Relaxed surfaces of Ba3AlF9 (Pnma)

Miller indices refer to the conventional cell with roughly a = 10.1 Å, b = 5.6 Å, c = 14.9 Å. A slab's termination, or an adsorbate's site, needn't be the most stable one. Unless it was free, the lattice is the bulk crystal's, which may come from another functional.

A (210) slab (12 Al, 36 Ba and 108 F atoms), relaxed in r2SCAN with the first 64 atoms held:
156
Lattice="14.8353 0 0 0 14.9774 0 0 0 28.0491" pbc="T T F"
F 8.796 0.236 11.753
F 5.918 2.19 11.812
F 13.457 7.725 11.753
F 1.5 9.678 11.812
F 12.576 1.973 12.05
F 9.677 9.462 12.05
F 5.158 5.515 12.272
F 2.259 13.004 12.272
F 13.335 5.299 12.51
F 8.918 12.788 12.51
F 1.378 7.252 12.569
F 6.04 14.741 12.569
F 11.255 6.86 12.695
F 10.998 14.348 12.695
Al 4.922 1.169 12.935
F 0.642 3.074 12.925
Al 2.496 8.658 12.935
F 6.775 10.563 12.925
Ba 2.667 4.873 12.979
Ba 4.751 12.362 12.979
F 3.837 2.522 13.347
F 8.06 6.492 13.284
F 3.58 10.011 13.347
F 14.193 13.981 13.284
Ba 1.506 0.666 13.488
Ba 5.912 8.155 13.488
Ba 6.781 4.227 13.69
Ba 0.636 11.716 13.69
F 8.796 2.434 13.75
F 13.457 9.923 13.75
F 10.755 4.012 13.927
F 11.498 11.501 13.927
F 4.08 0.09 14.122
F 3.337 7.579 14.122
F 6.04 1.668 14.299
F 1.378 9.157 14.299
Ba 14.199 7.364 14.359
Ba 8.054 14.852 14.359
Ba 13.329 3.436 14.561
Ba 8.924 10.924 14.561
F 10.998 1.58 14.702
F 11.255 9.069 14.702
F 0.642 5.099 14.765
F 6.775 12.587 14.765
F 14.193 1.028 15.124
Al 9.914 2.933 15.114
Ba 10.085 6.718 15.07
F 8.06 8.517 15.124
Al 12.339 10.422 15.114
Ba 12.168 14.206 15.07
F 3.837 4.731 15.354
F 3.58 12.22 15.354
F 8.796 4.339 15.48
F 5.918 6.292 15.539
F 13.457 11.827 15.48
F 1.5 13.78 15.539
F 12.576 6.076 15.777
F 9.677 13.564 15.777
F 2.259 2.129 16
F 5.158 9.617 16
F 8.918 1.913 16.237
F 13.335 9.401 16.237
F 6.04 3.866 16.296
F 1.378 11.354 16.296
F 3.664 3.998 8.083
F 3.754 11.487 8.083
F 1.482 5.631 8.245
F 5.936 13.119 8.245
F 4.995 1.545 8.96
F 1.33 3.128 8.953
F 2.422 9.033 8.96
F 6.087 10.617 8.953
Al 2.469 4.557 9.227
Al 4.948 12.045 9.227
F 6.801 6.34 9.28
F 0.617 13.828 9.28
Ba 2.603 0.771 9.375
Ba 4.815 8.26 9.375
F 8.062 2.263 9.612
F 14.191 9.752 9.612
Ba 5.817 3.955 9.749
F 3.564 5.935 9.717
Ba 1.6 11.444 9.749
F 3.854 13.424 9.717
Ba 6.773 0.064 9.861
Ba 0.645 7.553 9.861
F 13.39 5.84 10.015
F 8.863 13.329 10.015
F 10.869 0.007 10.286
F 11.384 7.496 10.286
F 3.258 3.513 10.542
F 4.16 11.002 10.542
Ba 14.235 3.404 10.701
F 1.34 5.076 10.676
Ba 8.018 10.892 10.701
F 6.077 12.565 10.676
F 11.198 4.962 10.944
Ba 8.857 6.782 10.903
F 11.055 12.451 10.944
Ba 13.396 14.271 10.903
F 0.521 1.033 11.023
F 6.896 8.521 11.023
Al 12.305 6.341 11.347
Al 9.948 13.83 11.347
Ba 10.002 2.556 11.372
F 8.104 4.391 11.417
Ba 12.251 10.045 11.372
F 14.149 11.879 11.417
F 3.772 0.631 11.678
F 3.645 8.119 11.678
F 11.063 3.472 16.371
F 11.19 10.96 16.371
F 0.687 7.2 16.632
F 6.731 14.689 16.632
Ba 4.833 1.546 16.677
Al 4.887 5.25 16.702
Ba 2.584 9.035 16.677
Al 2.531 12.738 16.702
F 14.314 3.07 17.026
F 7.939 10.558 17.026
Ba 1.44 4.809 17.146
F 3.781 6.629 17.105
Ba 5.978 12.297 17.146
F 3.637 14.118 17.105
Ba 0.6 0.698 17.348
Ba 6.818 8.187 17.348
F 8.758 6.515 17.373
F 13.495 14.003 17.373
F 11.577 0.589 17.507
F 10.676 8.078 17.507
F 3.967 4.095 17.763
F 3.451 11.584 17.763
F 5.972 5.751 18.035
F 1.446 13.239 18.035
Ba 8.062 4.038 18.188
Ba 14.191 11.527 18.188
Ba 9.018 0.147 18.3
F 10.981 5.656 18.332
Ba 13.235 7.636 18.3
F 11.272 13.145 18.332
F 6.774 1.839 18.437
F 0.644 9.328 18.437
Ba 12.232 3.331 18.674
Ba 10.021 10.82 18.674
F 14.218 5.251 18.769
Al 9.887 7.034 18.822
F 8.035 12.74 18.769
Al 12.366 14.523 18.822
F 13.505 0.974 19.096
F 9.84 2.557 19.089
F 8.748 8.463 19.096
F 12.413 10.046 19.089
F 8.899 5.96 19.804
F 13.354 13.449 19.804
F 11.171 0.104 19.966
F 11.082 7.593 19.966

A (210) slab (12 Al, 36 Ba and 108 F atoms), relaxed in r2SCAN with the first 60 atoms held:
156
Lattice="14.8353 0 0 0 14.9774 0 0 0 27.6802" pbc="T T F"
F 1.5 5.576 11.627
F 5.918 13.065 11.627
F 9.677 5.36 11.865
F 12.576 12.849 11.865
F 5.158 1.413 12.088
F 2.259 8.902 12.088
F 13.335 1.197 12.326
F 8.918 8.686 12.326
F 1.378 3.15 12.384
F 6.04 10.639 12.384
F 11.255 2.757 12.51
F 10.998 10.246 12.51
F 6.775 6.46 12.741
F 0.642 13.949 12.741
Ba 2.667 0.771 12.795
Al 2.496 4.555 12.751
Ba 4.751 8.26 12.795
Al 4.922 12.044 12.751
F 8.06 2.39 13.1
F 14.193 9.879 13.1
F 3.58 5.909 13.163
F 3.837 13.397 13.163
Ba 5.912 4.053 13.303
Ba 1.506 11.542 13.303
Ba 6.781 0.125 13.506
Ba 0.636 7.614 13.506
F 13.457 5.821 13.566
F 8.796 13.31 13.566
F 11.498 7.399 13.742
F 10.755 14.887 13.742
F 3.337 3.477 13.938
F 4.08 10.965 13.938
F 1.378 5.054 14.114
F 6.04 12.543 14.114
Ba 14.199 3.261 14.175
Ba 8.054 10.75 14.175
Ba 8.924 6.822 14.377
Ba 13.329 14.311 14.377
F 11.255 4.966 14.517
F 10.998 12.455 14.517
F 0.642 0.996 14.58
F 6.775 8.485 14.58
Ba 10.085 2.615 14.886
F 8.06 4.415 14.939
Al 12.339 6.32 14.93
Ba 12.168 10.104 14.886
F 14.193 11.903 14.939
Al 9.914 13.808 14.93
F 3.837 0.629 15.17
F 3.58 8.118 15.17
F 8.796 0.236 15.296
F 13.457 7.725 15.296
F 5.918 2.19 15.354
F 1.5 9.678 15.354
F 12.576 1.973 15.592
F 9.677 9.462 15.592
F 5.158 5.515 15.815
F 2.259 13.004 15.815
F 13.335 5.299 16.053
F 8.918 12.788 16.053
F 1.53 1.638 8.043
F 5.888 9.127 8.043
F 5.732 6.581 8.447
F 1.686 14.07 8.447
F 3.915 1.416 8.696
F 2.45 5.001 8.724
F 3.503 8.904 8.696
F 4.968 12.49 8.724
Al 2.438 0.541 9.043
Al 4.979 8.03 9.043
F 6.735 2.238 9.087
Ba 4.863 4.061 9.135
F 8.966 4.909 9.077
F 0.683 9.726 9.087
Ba 2.554 11.55 9.135
F 13.288 12.398 9.077
F 14.149 5.691 9.365
F 8.104 13.18 9.365
Ba 1.364 7.353 9.645
Ba 6.054 14.842 9.645
Ba 0.561 3.558 9.689
Ba 6.857 11.047 9.689
F 13.487 1.75 9.855
F 8.766 9.238 9.855
F 11.498 3.39 10.103
F 10.755 10.878 10.103
F 4.036 7.026 10.189
F 3.381 14.514 10.189
F 1.491 1.086 10.43
Ba 8.06 6.71 10.405
F 5.927 8.574 10.43
Ba 14.193 14.199 10.405
Ba 8.914 2.896 10.605
Ba 13.339 10.385 10.605
F 11.264 0.85 10.734
F 10.989 8.338 10.734
F 6.663 4.453 10.856
F 0.754 11.942 10.856
F 8.12 0.295 11.204
Al 12.339 2.225 11.173
Ba 12.153 5.951 11.153
F 14.133 7.784 11.204
Al 9.914 9.714 11.173
Ba 10.1 13.44 11.153
F 3.587 3.981 11.431
F 3.831 11.469 11.431
F 13.488 3.629 11.595
F 8.765 11.118 11.595
F 1.347 7.246 16.085
F 6.07 14.735 16.085
F 11.249 6.895 16.249
F 11.004 14.383 16.249
Al 4.921 1.161 16.507
F 0.703 3.091 16.476
Ba 2.683 4.924 16.528
Al 2.497 8.65 16.507
F 6.715 10.58 16.476
Ba 4.735 12.413 16.528
F 8.172 6.422 16.824
F 14.081 13.911 16.824
F 3.846 2.537 16.946
F 3.572 10.026 16.946
Ba 1.496 0.49 17.075
Ba 5.922 7.979 17.075
F 8.908 2.301 17.25
Ba 6.776 4.165 17.275
F 13.345 9.79 17.25
Ba 0.642 11.654 17.275
F 10.799 3.849 17.491
F 11.454 11.338 17.491
F 3.337 7.485 17.577
F 4.081 14.974 17.577
F 6.069 1.637 17.825
F 1.349 9.125 17.825
Ba 13.472 3.522 18.035
Ba 14.274 7.317 17.991
Ba 8.781 11.011 18.035
Ba 7.979 14.806 17.991
F 0.687 5.184 18.315
F 6.731 12.673 18.315
Ba 9.972 6.814 18.545
Ba 12.281 14.303 18.545
F 14.152 1.149 18.594
Al 9.856 2.845 18.637
F 5.87 5.966 18.604
F 8.101 8.638 18.594
Al 12.397 10.334 18.637
F 1.548 13.455 18.604
F 11.333 1.971 18.984
F 12.385 5.874 18.956
F 10.92 9.46 18.984
F 9.868 13.362 18.956
F 9.104 4.294 19.233
F 13.149 11.783 19.233
F 8.948 1.749 19.637
F 13.305 9.237 19.637

A (111) slab (12 Al, 36 Ba and 108 F atoms), relaxed in r2SCAN with the first 63 atoms held:
156
Lattice="11.4962 0 0 2.6722 15.6098 0 0 0 29.6753" pbc="T T F"
F 5.181 9.786 12.171
Ba 2.739 4.538 12.368
F 4.424 6.66 12.395
F 7.852 11.358 12.44
F 9.269 13.547 12.441
F 10.946 10.808 12.515
F 2.001 11.056 12.538
Ba 4.345 12.297 12.509
F 6.728 13.641 12.545
F 8.836 0.075 12.795
Ba 11.296 0.974 12.827
Al 12.351 9.768 12.988
F 11.852 5.644 13.133
F 9.312 5.506 13.162
F 11.14 8.456 13.403
F 2.185 8.593 13.374
Al 10.641 4.332 13.547
Ba 11.696 13.126 13.708
F 2.66 14.024 13.741
F 4.768 0.458 13.99
Ba 7.151 1.802 14.027
F 9.495 3.043 13.998
F 12.047 3.291 14.021
F 2.227 0.552 14.095
F 3.644 2.741 14.096
F 7.072 7.44 14.141
Ba 8.757 9.561 14.168
F 6.315 4.313 14.365
Ba 4.612 8.183 14.645
F 3.105 5.914 14.673
F 12.264 10.359 14.668
F 6.413 10.545 14.925
F 5.297 12.832 15.018
Ba 7.915 13.616 15.008
Al 3.557 1.271 15.1
F 3.861 10.758 15.053
F 10.189 14.94 15.072
F 10.612 4.943 15.275
Ba 12.327 7.02 15.403
F 9.593 11.786 15.38
Ba 7.993 5.569 15.747
F 10.727 0.803 15.77
F 9.709 7.646 15.875
F 4.963 1.83 16.097
Al 5.267 11.317 16.05
F 12.803 13.259 16.078
Ba 3.581 14.583 16.143
F 6.2 15.367 16.133
F 2.411 2.044 16.225
F 8.056 2.23 16.483
Ba 4.212 4.405 16.505
F 5.719 6.675 16.478
F 2.509 8.275 16.786
Ba 11.563 3.028 16.983
F 1.752 5.149 17.01
F 8.273 9.297 17.13
F 5.18 9.848 17.055
Ba 13.169 10.786 17.124
F 6.596 12.037 17.056
F 10.825 9.545 17.153
F 4.056 12.13 17.16
F 8.836 14.175 17.409
Ba 11.296 15.073 17.442
F 4.185 12.502 7.575
F 11.568 1.612 8.168
F 13.298 12.344 8.164
F 2.76 6.971 8.336
Ba 2.43 2.507 8.449
F 12.177 4.541 8.542
Al 3.342 11.405 8.567
F 11.721 6.959 8.764
F 2.276 10.028 8.774
F 4.703 10.318 8.898
F 2.567 0.122 9.042
Al 1.607 5.954 9.058
Ba 2.947 14.72 9.084
F 7.382 1.82 9.354
Ba 9.687 3.222 9.508
F 6.475 4.208 9.536
F 2.893 4.774 9.541
F 4.783 2.1 9.577
F 9.713 9.312 9.613
Ba 11.494 11.079 9.778
F 8.986 5.521 10.139
F 5.945 7.625 10.099
Ba 7.208 9.78 10.148
F 3.343 12.158 10.133
F 9.093 12.12 10.267
F 10.125 0.749 10.382
Al 6.219 2.756 10.446
F 7.952 14.353 10.426
F 6.474 12.241 10.528
Ba 10.446 15.142 10.526
Ba 3.587 8.383 10.61
F 1.592 6.407 10.77
F 12.139 13.334 10.843
F 1.862 2.328 11.046
Ba 10.504 7.236 11.079
F 12.421 9.162 11.26
Al 7.91 12.844 11.41
F 3.939 14.819 11.427
Ba 3.586 0.437 11.486
F 6.121 1.246 11.546
F 7.685 3.146 11.5
F 5.134 3.59 11.627
Ba 6.872 5.852 11.801
F 10.767 3.677 11.862
F 8.317 8.263 11.88
Al 9.683 8.265 17.598
F 6.596 3.99 17.706
F 9.157 4.151 17.724
F 8.481 6.942 18.001
F 11.017 7.093 17.99
Al 7.921 2.859 18.122
F 11.479 12.508 18.377
Ba 8.957 11.652 18.474
F 4.735 14.595 18.619
Ba 4.473 0.23 18.683
F 6.835 1.532 18.667
F 9.342 1.839 18.65
Ba 6.112 8.033 18.734
F 13.703 14.658 18.747
F 0.861 1.252 18.785
F 4.367 5.897 18.789
F 11.832 4.394 19.239
F 3.759 2.706 19.274
Ba 1.953 6.685 19.326
F 9.609 8.794 19.328
F 3.709 8.89 19.543
F 12.701 9.391 19.608
F 2.703 11.319 19.573
F 7.021 10.293 19.663
Ba 5.257 12.074 19.673
F 7.36 13.473 19.71
F 7.863 3.533 19.813
Al 3.541 15.345 19.793
Ba 9.559 5.523 20.007
F 10.915 14.957 20.151
F 7.057 6.269 20.51
Ba 5.351 4.283 20.575
Ba 12.45 13.033 20.641
F 2.281 0.416 20.683
Al 2.707 9.833 20.695
F 10.324 11.516 20.822
F 3.527 13.84 20.766
F 11.182 0.489 20.943
Ba 1.368 2.877 20.924
F 11.368 6.815 21.116
F 2.874 4.861 21.152
Ba 8.642 1.553 21.269
F 10.361 3.428 21.549
Ba 10.998 9.221 21.515
F 4.121 10.472 21.496
F 2.271 8.387 21.606
F 13.043 10.772 21.786
F 6.427 2.433 21.969

A (013) slab (12 Al, 36 Ba and 108 F atoms), relaxed in r2SCAN with the first 64 atoms held:
156
Lattice="10.0718 0 0 0 22.2838 0 0 0 28.3966" pbc="T T F"
F 1.501 3.695 11.886
Ba 3.325 5.593 11.906
F 3.534 14.837 11.886
Ba 1.711 16.735 11.906
F 6.427 9.459 12.076
F 8.681 20.601 12.076
F 1.391 9.954 12.63
F 3.645 21.096 12.63
Ba 6.747 2.678 12.801
F 8.57 4.577 12.821
Ba 8.361 13.82 12.801
F 6.537 15.719 12.821
F 1.41 6.674 13.117
F 4.218 8.667 13.109
F 3.626 17.816 13.117
F 0.818 19.809 13.109
F 4.575 1.076 13.236
F 0.461 12.218 13.236
F 9.254 8.838 13.301
Al 9.859 10.514 13.258
F 5.854 19.98 13.301
Al 5.249 21.656 13.258
F 5.497 4.979 13.448
Ba 7.4 6.945 13.421
F 9.611 16.121 13.448
Ba 7.708 18.087 13.421
F 1.501 1.654 13.707
F 3.534 12.796 13.707
F 6.767 0.035 14.002
Ba 9.538 0.031 13.997
Ba 5.57 11.173 13.997
F 8.341 11.177 14.002
Ba 0.534 4.104 14.4
F 3.305 4.1 14.395
F 1.731 15.242 14.395
Ba 4.502 15.246 14.4
F 8.57 2.482 14.689
F 6.537 13.624 14.689
F 0.461 10.298 14.949
F 4.575 21.44 14.949
Ba 2.364 8.332 14.976
Ba 2.672 19.474 14.976
Al 4.823 4.764 15.138
F 4.218 6.44 15.096
Al 0.213 15.905 15.138
F 0.818 17.582 15.096
F 5.497 3.059 15.161
F 9.611 14.201 15.161
F 9.254 6.611 15.288
F 6.445 8.604 15.28
F 5.854 17.753 15.288
F 8.662 19.746 15.28
Ba 3.325 1.458 15.596
F 3.534 10.701 15.576
Ba 1.711 12.599 15.596
F 1.501 21.843 15.576
F 6.427 5.324 15.766
F 8.681 16.466 15.766
F 1.391 5.818 16.32
F 3.645 16.96 16.32
F 8.57 0.441 16.511
Ba 8.361 9.684 16.491
F 6.537 11.583 16.511
Ba 6.747 20.826 16.491
F 8.571 5.326 8.302
F 6.536 16.468 8.302
F 4.963 4.684 8.776
F 0.073 15.826 8.776
F 4.02 2.25 9.101
Ba 6.836 6.796 9.085
F 1.015 13.392 9.101
Ba 8.272 17.938 9.085
F 8.352 8.947 9.275
F 6.756 20.089 9.275
F 6.525 2.007 9.463
F 8.582 13.149 9.463
F 0.271 1.742 9.671
Al 5.329 3.256 9.658
F 5.378 8.999 9.727
F 4.765 12.884 9.671
Al 9.779 14.398 9.658
F 9.73 20.141 9.727
Ba 6.942 11.091 9.961
Ba 8.165 22.233 9.961
F 1.339 5.949 10.207
F 3.697 17.091 10.207
Ba 9.529 4.15 10.284
Ba 5.579 15.292 10.284
F 6.676 4.22 10.475
F 8.432 15.362 10.475
Ba 0.415 8.205 10.804
F 3.2 8.168 10.847
F 1.836 19.31 10.847
Ba 4.621 19.347 10.804
F 8.479 6.671 11.035
F 6.629 17.813 11.035
Ba 2.375 1.403 11.201
Ba 2.661 12.545 11.201
F 4.537 3.252 11.254
F 0.499 14.394 11.254
F 5.475 7.144 11.438
Al 4.759 8.839 11.42
F 4.276 10.555 11.409
F 9.632 18.286 11.438
Al 0.277 19.981 11.42
F 0.76 21.697 11.409
F 9.241 10.773 11.583
F 5.867 21.915 11.583
F 8.721 1.478 11.9
F 6.387 12.62 11.9
F 1.351 2.658 16.497
F 3.685 13.8 16.497
F 4.205 4.505 16.813
F 0.831 15.647 16.813
F 9.311 4.723 16.988
Al 9.795 6.439 16.977
F 0.44 8.134 16.958
F 5.796 15.865 16.988
Al 5.313 17.581 16.977
F 4.596 19.276 16.958
F 5.535 0.884 17.143
F 9.573 12.026 17.143
Ba 7.697 2.732 17.195
Ba 7.411 13.874 17.195
F 3.443 8.607 17.362
F 1.593 19.749 17.362
F 8.236 7.109 17.55
F 6.872 18.251 17.55
Ba 5.451 7.072 17.592
Ba 9.656 18.214 17.592
F 1.64 11.058 17.922
F 3.396 22.2 17.922
Ba 4.493 11.128 18.113
Ba 0.543 22.27 18.113
F 6.375 9.328 18.19
F 8.733 20.47 18.19
Ba 1.907 4.186 18.436
Ba 3.129 15.328 18.436
Al 4.743 0.88 18.739
F 9.801 2.394 18.725
F 0.342 6.279 18.67
Al 0.293 12.022 18.739
F 5.306 13.536 18.725
F 4.694 17.421 18.67
F 3.546 2.129 18.933
F 1.49 13.271 18.933
F 3.316 6.33 19.121
F 1.72 17.472 19.121
F 6.051 1.886 19.296
Ba 1.8 8.481 19.311
F 9.056 13.028 19.296
Ba 3.236 19.623 19.311
F 9.999 10.593 19.62
F 5.109 21.735 19.62
F 3.536 9.951 20.095
F 1.5 21.093 20.095

A (102) slab (8 Al, 24 Ba and 72 F atoms), relaxed in r2SCAN:
104
Lattice="5.5426 0 0 0 25.0171 0 0 0 28.8716" pbc="T T F"
F 4.157 21.762 8.008
Ba 1.386 20.467 8.287
F 2.846 3.205 9.12
F 5.467 3.205 9.12
F 0.062 18.559 9.105
F 2.709 18.559 9.105
F 2.818 23.772 9.131
F 5.496 23.772 9.131
Ba 1.386 1.005 9.597
Al 4.157 22.694 9.55
Ba 1.386 5.461 9.815
F 0.046 7.558 10.133
F 2.726 7.558 10.133
F 2.873 21.448 10.149
F 5.441 21.448 10.149
F 4.157 1.258 10.16
Ba 1.386 16.53 10.335
Al 4.157 3.084 10.365
F 4.157 10.495 10.484
F 4.157 4.866 10.569
Ba 1.386 9.682 10.626
Ba 4.157 19.275 11.148
F 0.126 14.235 11.194
F 2.646 14.235 11.194
F 4.157 16.805 11.246
F 4.157 23.304 11.285
F 2.868 2.832 11.622
F 5.446 2.832 11.622
F 1.386 18.768 11.778
F 1.386 0.246 11.985
Ba 1.386 22.719 12.032
F 1.386 12.099 12.083
Ba 4.157 7.165 12.242
F 1.386 5.806 12.251
Al 1.386 13.905 12.388
Ba 4.157 11.595 12.732
F 0.031 9.302 12.841
F 2.74 9.302 12.841
F 1.386 15.716 12.83
Ba 4.157 0.475 12.905
F 0.107 20.595 12.988
F 2.664 20.595 12.988
Al 1.386 19.372 13.502
Ba 1.386 3.686 13.707
F 0.116 13.681 13.679
F 2.655 13.681 13.679
F 4.157 4.852 13.751
Ba 4.157 15.944 13.763
F 0.091 18.251 13.964
F 2.681 18.251 13.964
F 2.797 23.442 14.108
F 5.517 23.442 14.108
F 0.025 1.575 14.763
F 2.746 1.575 14.763
F 2.862 6.766 14.908
F 5.452 6.766 14.908
Ba 1.386 9.073 15.109
F 1.386 20.165 15.12
F 2.888 11.337 15.192
F 5.426 11.337 15.192
Ba 4.157 21.331 15.164
Al 4.157 5.645 15.369
F 2.878 4.422 15.884
F 5.436 4.422 15.884
F 4.157 9.301 16.041
F 2.803 15.715 16.031
F 5.511 15.715 16.031
Ba 1.386 24.542 15.967
Ba 1.386 13.422 16.14
Al 4.157 11.113 16.483
Ba 1.386 17.852 16.63
F 4.157 19.211 16.621
Ba 4.157 2.298 16.84
F 4.157 12.918 16.789
F 4.157 24.771 16.886
F 4.157 6.249 17.094
F 0.097 22.185 17.25
F 2.674 22.185 17.25
F 1.386 1.713 17.587
F 1.386 8.212 17.625
Ba 1.386 5.742 17.724
F 2.897 10.782 17.678
F 5.417 10.782 17.678
Ba 4.157 15.335 18.246
F 1.386 20.152 18.303
F 1.386 14.522 18.388
Ba 4.157 8.487 18.536
Al 1.386 21.933 18.507
F 0.102 3.569 18.722
F 2.669 3.569 18.722
F 2.817 17.459 18.738
F 5.497 17.459 18.738
F 1.386 23.759 18.711
Ba 4.157 19.556 19.056
Al 1.386 2.323 19.321
Ba 4.157 24.012 19.275
F 0.046 1.245 19.741
F 2.725 1.245 19.741
F 2.833 6.458 19.767
F 5.481 6.458 19.767
F 0.075 21.812 19.752
F 2.696 21.812 19.752
Ba 4.157 4.55 20.585
F 1.386 3.255 20.863
